Crystal record: Mg4AsBr4Cl (P-6)

This crystal was modelled from Mg4AsCl5 (P-62m; itself a randomly generated crystal) by replacing 80% of the Cl by Br in an ordered pattern.

The geometry is from r2SCAN (VASP, 450 eV cutoff) under symmetry constraints. Single-point runs followed with the hybrid HSE06 (VASP). Values from PBEsol (VASP) and the machine-learned potential PET-OMAD-S+D3(BJ) follow a separate relaxation.

Computing times, on virtual CPUs of a shared Intel Xeon server
Method | k-points | One run
r2SCAN (VASP) | 4×4×5 | 2.4 min on 1 CPU
PBEsol (VASP) | 4×4×5 | 45 s on 1 CPU
HSE06 (VASP) | 2×2×3 | 1.7 min on 1 CPU
PET-OMAD-S+D3(BJ) | n/a | under 1 s on 1 CPU
One run is the wall time to compute the 10-atom cell from scratch, at fixed geometry with those k-points, plus any analysis of its bands, orbitals and charges, which differs between methods.

The formation energy's elemental references include the Br2 molecule.

The crystal is hexagonal (P-6). Its primitive cell in extended XYZ format, in Å:
10
Lattice="7.6524 0 0 -3.8262 6.6271 0 0 0 5.4409" pbc="T T T"
Mg -1.184 2.225 2.72
Mg 0 0 0
Mg 2.491 4.489 2.72
Mg -1.307 6.54 2.72
Br -1.244 2.353 0
Br 3.826 2.209 2.72
Br 2.41 4.373 0
Br -1.166 6.528 0
Cl 0 4.418 2.72
As 0 0 2.72

Property | Method and value
Band gap (eV) | r2SCAN gives 2.52, HSE06 gives 2.84, PBEsol gives 1.85
Formation energy (eV/atom) | r2SCAN gives −1.495, PBEsol gives −1.303, PET-OMAD-S+D3(BJ) gives −1.355
Volume per atom (Å³) | r2SCAN gives 27.59, PBEsol gives 27.47, PET-OMAD-S+D3(BJ) gives 26.31
Mean static permittivity | PBEsol gives 10.9
Bulk modulus (GPa) | r2SCAN gives 33, PBEsol gives 31, PET-OMAD-S+D3(BJ) gives 34
Harmonic-mean electron mass (m_e) | r2SCAN gives 0.282, PBEsol gives 0.252

In r2SCAN the gap is indirect; the valence edge is mainly Br p and As p.

At 0 K, PBEsol finds no imaginary vibration at the zone centre, though PET-OMAD-S+D3(BJ) finds a vibration that is very soft or unstable.